Relaxed surfaces of Na5Al32Ge4 (P4mm)

Miller indices refer to the conventional cell with roughly a = 4.0 Å, c = 44.6 Å. A slab's termination, or an adsorbate's site, needn't be the most stable one. Unless it was free, the lattice is the bulk crystal's, which may come from another functional.

A (101) slab (96 Al, 12 Ge and 15 Na atoms), relaxed in r2SCAN+rVV10 with the first 52 atoms held:
123
Lattice="4.0588 0 0 0 44.7047 0 0 0 28.2596" pbc="T T F"
Ge 0 35.468 11.598
Al 0 14.126 11.69
Al 2.029 16.082 11.868
Na 0 38.532 11.877
Al 0 18.044 12.047
Al 2.029 41.209 12.121
Al 2.029 19.998 12.225
Ge 0 42.756 12.262
Al 0 21.95 12.403
Al 0 0.574 12.492
Al 2.029 2.238 12.644
Al 2.029 23.957 12.586
Al 0 4.211 12.824
Al 0 25.925 12.765
Al 2.029 6.133 12.999
Na 2.029 28.868 13.034
Al 0 8.079 13.176
Ge 2.029 32.1 13.328
Al 2.029 10.026 13.354
Al 0 11.986 13.532
Al 0 33.687 13.473
Al 2.029 13.942 13.711
Na 2.029 36.321 13.713
Al 0 15.896 13.889
Ge 2.029 39.462 14
Al 2.029 17.86 14.068
Al 0 41.024 14.142
Al 0 19.805 14.245
Al 2.029 21.766 14.424
Na 2.029 43.868 14.401
Al 0 23.721 14.602
Al 0 2.054 14.665
Al 2.029 3.985 14.841
Al 2.029 25.741 14.786
Al 0 27.524 14.949
Al 0 5.948 15.02
Al 2.029 7.891 15.197
Na 0 30.773 15.245
Al 0 9.842 15.375
Al 2.029 33.503 15.494
Al 2.029 11.799 15.553
Ge 0 35.1 15.64
Al 0 13.757 15.732
Al 2.029 15.713 15.91
Na 0 38.164 15.919
Al 0 17.675 16.089
Al 2.029 40.84 16.163
Al 2.029 19.63 16.267
Ge 0 42.388 16.304
Al 0 21.582 16.445
Al 0 0.206 16.534
Al 2.029 23.588 16.628
Al 2.029 34.437 7.497
Ge 0 35.848 7.453
Na 0 38.912 7.623
Al 0 1.098 8.128
Al 2.029 41.871 8.087
Ge 0 43.227 8.065
Al 2.029 2.712 8.542
Al 0 4.577 8.787
Na 2.029 29.353 8.947
Al 2.029 6.509 9.019
Ge 2.029 32.462 9.147
Al 0 8.467 9.201
Al 2.029 10.412 9.366
Al 0 34.083 9.366
Al 0 12.359 9.522
Na 2.029 36.771 9.626
Al 2.029 14.304 9.706
Ge 2.029 39.908 9.801
Al 0 16.266 9.864
Al 2.029 18.222 10.043
Al 0 41.482 10.026
Al 0 20.174 10.226
Na 2.029 44.384 10.224
Al 2.029 22.154 10.419
Al 0 2.381 10.555
Al 0 24.117 10.575
Al 2.029 25.999 10.746
Al 0 27.718 10.741
Al 2.029 4.334 10.821
Al 0 6.31 11.003
Na 0 31.181 11.123
Al 2.029 8.269 11.201
Al 0 10.231 11.377
Al 2.029 33.867 11.383
Al 2.029 12.172 11.542
Al 2.029 1.873 16.659
Al 0 3.835 16.839
Al 0 25.598 16.854
Al 2.029 5.766 17.03
Al 0 7.716 17.185
Na 2.029 28.389 17.166
Al 2.029 9.656 17.36
Al 0 33.249 17.446
Al 0 11.603 17.541
Ge 2.029 31.853 17.533
Al 2.029 13.564 17.714
Na 2.029 35.995 17.85
Al 0 15.524 17.895
Al 2.029 17.467 18.066
Ge 2.029 39.13 18.099
Al 0 40.498 18.136
Al 0 19.413 18.247
Al 2.029 21.365 18.435
Al 0 23.314 18.554
Na 2.029 43.601 18.619
Al 0 1.78 18.713
Al 2.029 25.355 18.8
Al 2.029 3.624 18.857
Al 0 5.604 19.045
Al 2.029 7.546 19.192
Al 0 27.149 19.222
Na 0 30.36 19.215
Al 0 9.47 19.374
Al 2.029 11.429 19.55
Al 0 13.373 19.717
Al 2.029 15.319 19.892
Al 0 17.279 20.077
Al 2.029 19.208 20.242
Al 0 21.164 20.436
Al 2.029 23.148 20.573
Al 0 24.944 20.724

A (101) slab (96 Al, 12 Ge and 15 Na atoms), relaxed in r2SCAN+rVV10 with the first 45 atoms held:
123
Lattice="4.0588 0 0 0 44.7047 0 0 0 26.7902" pbc="T T F"
Al 0 41.393 11.193
Al 0 20.173 11.296
Al 2.029 22.134 11.475
Na 2.029 44.237 11.452
Al 0 2.423 11.716
Al 0 24.089 11.653
Al 2.029 26.109 11.837
Al 2.029 4.354 11.892
Al 0 27.892 12
Al 0 6.317 12.071
Al 2.029 8.26 12.248
Na 0 31.141 12.296
Al 0 10.21 12.426
Al 2.029 33.871 12.545
Al 2.029 12.168 12.604
Ge 0 35.468 12.69
Al 0 14.126 12.783
Al 2.029 16.082 12.961
Na 0 38.532 12.97
Al 0 18.044 13.14
Al 2.029 41.209 13.214
Al 2.029 19.998 13.318
Ge 0 42.756 13.355
Al 0 21.95 13.496
Al 0 0.574 13.585
Al 2.029 2.238 13.737
Al 2.029 23.957 13.679
Al 0 4.211 13.916
Al 0 25.925 13.858
Al 2.029 6.133 14.092
Na 2.029 28.868 14.127
Al 0 8.079 14.269
Al 2.029 10.026 14.447
Ge 2.029 32.1 14.421
Al 0 11.986 14.625
Al 0 33.687 14.566
Al 2.029 13.942 14.804
Na 2.029 36.321 14.806
Al 0 15.896 14.982
Ge 2.029 39.462 15.092
Al 2.029 17.86 15.161
Al 0 41.024 15.235
Al 0 19.805 15.338
Al 2.029 21.766 15.517
Na 2.029 43.868 15.494
Na 2.029 0.126 7.286
Al 2.029 22.615 7.627
Al 0 2.922 7.685
Al 0 24.479 7.656
Al 0 28.063 7.729
Al 2.029 26.327 7.82
Al 2.029 4.753 7.884
Al 0 6.726 8.055
Na 0 31.464 8.155
Al 2.029 8.654 8.26
Al 0 10.591 8.428
Ge 0 35.833 8.533
Al 2.029 12.537 8.61
Al 2.029 34.444 8.592
Na 0 38.939 8.656
Al 0 14.485 8.796
Al 2.029 16.442 8.971
Al 0 18.394 9.129
Al 2.029 41.708 9.104
Ge 0 43.114 9.117
Al 2.029 20.345 9.247
Al 0 0.925 9.486
Al 0 22.304 9.492
Al 2.029 2.61 9.714
Al 2.029 24.332 9.732
Al 0 26.302 9.831
Al 0 4.573 9.901
Na 2.029 29.128 9.95
Al 2.029 6.508 10.065
Al 0 8.457 10.259
Ge 2.029 32.447 10.272
Al 2.029 10.397 10.442
Al 0 34.079 10.474
Al 0 12.344 10.609
Na 2.029 36.768 10.718
Al 2.029 14.306 10.796
Ge 2.029 39.852 10.939
Al 0 16.273 10.972
Al 2.029 18.227 11.14
Al 0 23.718 15.631
Al 0 1.999 15.793
Al 2.029 25.734 15.848
Al 2.029 3.964 15.915
Al 0 5.935 16.098
Al 2.029 7.897 16.249
Al 0 27.524 16.169
Al 0 9.865 16.432
Na 0 30.719 16.397
Al 2.029 11.807 16.61
Al 2.029 33.463 16.643
Al 0 13.761 16.791
Ge 0 35.098 16.836
Al 2.029 15.712 16.982
Al 0 17.652 17.104
Na 0 38.155 17.069
Al 2.029 19.641 17.3
Al 2.029 40.87 17.32
Ge 0 42.424 17.494
Al 0 21.608 17.563
Al 2.029 23.598 17.655
Al 2.029 1.922 17.816
Al 0 25.4 17.808
Al 0 0.258 17.869
Al 0 3.82 17.954
Al 2.029 5.778 18.08
Al 0 7.732 18.245
Al 2.029 9.685 18.44
Na 2.029 28.476 18.421
Al 0 33.113 18.53
Al 0 11.629 18.622
Ge 2.029 31.724 18.599
Al 2.029 13.591 18.792
Al 0 15.547 18.986
Na 2.029 35.989 19.009
Al 2.029 17.537 19.15
Al 0 19.414 19.19
Ge 2.029 39.112 19.231
Al 0 40.492 19.227

A (115) slab (128 Al, 16 Ge and 20 Na atoms), relaxed in r2SCAN+rVV10 with the first 80 atoms held:
164
Lattice="5.74 0 0 2.87 46.7757 0 0 0 28.5884" pbc="T T F"
Na 5.74 38.939 11.648
Al 2.87 11.279 11.779
Al 5.74 11.277 11.778
Al 4.305 25.746 11.918
Al 7.175 25.746 11.918
Ge 2.87 40.005 11.991
Al 2.87 2.928 12.102
Al 5.74 2.968 12.115
Na 2.87 30.995 12.103
Al 1.435 17.333 12.222
Al 4.305 17.333 12.222
Al 1.435 8.966 12.541
Al 4.305 8.966 12.541
Ge 5.74 32.088 12.455
Al 2.87 23.424 12.678
Al 5.74 23.375 12.662
Al 1.435 0.643 12.873
Al 4.305 0.643 12.873
Ge 5.74 42.977 12.949
Al 2.87 15.016 12.983
Al 5.74 15.017 12.984
Al 2.87 6.661 13.306
Al 5.74 6.664 13.307
Na 2.87 44.215 13.349
Al 1.435 21.066 13.426
Al 4.305 21.066 13.426
Ge 2.87 35.131 13.436
Al 1.435 12.708 13.747
Al 4.305 12.708 13.747
Al 5.74 45.387 13.726
Al 5.74 27.009 13.833
Na 5.74 36.122 13.755
Al 4.305 41.057 13.838
Al 7.175 41.057 13.838
Al 1.435 4.364 14.073
Al 4.305 4.364 14.073
Al 2.87 18.752 14.187
Al 5.74 18.761 14.19
Na 2.87 28.118 14.191
Al 4.305 33.164 14.31
Al 7.175 33.164 14.31
Na 2.87 38.059 14.38
Al 2.87 10.396 14.509
Al 5.74 10.399 14.51
Al 4.305 24.865 14.65
Al 7.175 24.865 14.65
Ge 5.74 39.124 14.723
Al 5.74 2.048 14.834
Al 2.87 2.088 14.847
Na 5.74 30.115 14.834
Al 1.435 16.452 14.954
Al 4.305 16.452 14.954
Ge 2.87 31.207 15.187
Al 1.435 8.085 15.272
Al 4.305 8.085 15.272
Al 2.87 22.495 15.394
Al 5.74 22.544 15.41
Al 4.305 46.538 15.605
Al 7.175 46.538 15.605
Al 2.87 14.137 15.715
Al 5.74 14.136 15.715
Ge 2.87 42.096 15.681
Al 2.87 5.784 16.038
Al 5.74 5.781 16.037
Na 5.74 43.335 16.08
Al 1.435 20.186 16.157
Al 4.305 20.186 16.157
Ge 5.74 34.25 16.167
Al 1.435 11.828 16.479
Al 4.305 11.828 16.479
Na 2.87 35.242 16.487
Al 2.87 44.507 16.458
Al 2.87 26.129 16.565
Al 4.305 40.177 16.57
Al 7.175 40.177 16.57
Al 1.435 3.484 16.805
Al 4.305 3.484 16.805
Al 2.87 17.88 16.922
Al 5.74 17.871 16.919
Na 5.74 27.237 16.922
Ge 5.74 44.697 7.249
Na 2.87 45.871 7.167
Al 1.387 2.429 7.465
Al 4.353 2.429 7.465
Ge 2.87 36.823 7.939
Al 2.87 0.282 8.04
Na 5.74 37.785 7.963
Al 4.232 42.956 8.255
Al 7.248 42.956 8.255
Al 5.74 28.354 8.374
Na 2.87 29.736 8.447
Na 2.87 39.889 8.53
Al 1.417 6.06 8.72
Al 4.323 6.06 8.72
Al 4.286 35.012 8.827
Al 7.194 35.012 8.827
Ge 5.74 40.966 9.078
Al 4.281 26.335 9.208
Al 7.199 26.335 9.208
Na 5.74 31.919 9.202
Al 2.87 3.803 9.339
Al 5.74 3.765 9.425
Ge 2.87 32.939 9.552
Al 1.435 9.829 9.881
Al 4.305 9.829 9.881
Al 2.87 24.107 9.986
Al 1.466 1.479 10.069
Al 4.274 1.479 10.069
Al 5.74 24.148 10.053
Ge 2.87 43.903 10.26
Na 5.74 45.058 10.467
Al 5.74 7.549 10.581
Al 2.87 7.559 10.565
Al 1.44 21.846 10.748
Al 4.3 21.846 10.748
Ge 5.74 36.009 10.757
Al 2.87 27.846 11.008
Na 2.87 37.068 11
Al 4.319 41.953 11.034
Al 7.161 41.953 11.034
Al 2.87 46.274 10.966
Al 1.435 13.554 11.087
Al 4.305 13.554 11.087
Al 1.442 5.237 11.372
Al 4.298 5.237 11.372
Al 2.87 19.579 11.496
Al 5.74 19.588 11.475
Na 5.74 29.031 11.479
Al 4.278 34.019 11.539
Al 7.203 34.019 11.539
Al 4.346 32.223 17.038
Al 7.135 32.223 17.038
Al 2.87 9.541 17.208
Al 5.74 9.546 17.209
Al 4.321 23.949 17.337
Al 7.16 23.949 17.337
Ge 2.87 38.369 17.436
Al 2.87 1.21 17.5
Al 5.74 1.204 17.52
Na 5.74 37.298 17.458
Al 1.434 15.624 17.651
Al 4.306 15.624 17.651
Na 2.87 29.409 17.915
Ge 5.74 30.404 17.937
Al 1.437 7.225 18.027
Al 4.303 7.225 18.027
Al 2.87 21.7 18.082
Al 5.74 21.691 18.097
Al 2.87 13.336 18.377
Al 5.74 13.34 18.381
Al 5.74 4.947 18.688
Al 2.87 4.955 18.693
Al 1.437 19.429 18.868
Al 4.304 19.429 18.868
Al 1.435 11.047 19.202
Al 4.305 11.047 19.202
Al 2.87 17.176 19.625
Al 5.74 17.176 19.631
Al 2.87 8.77 19.854
Al 5.74 8.772 19.853
Al 1.429 14.918 20.331
Al 4.311 14.918 20.331
Al 5.74 12.647 21.024
Al 2.87 12.667 21.021
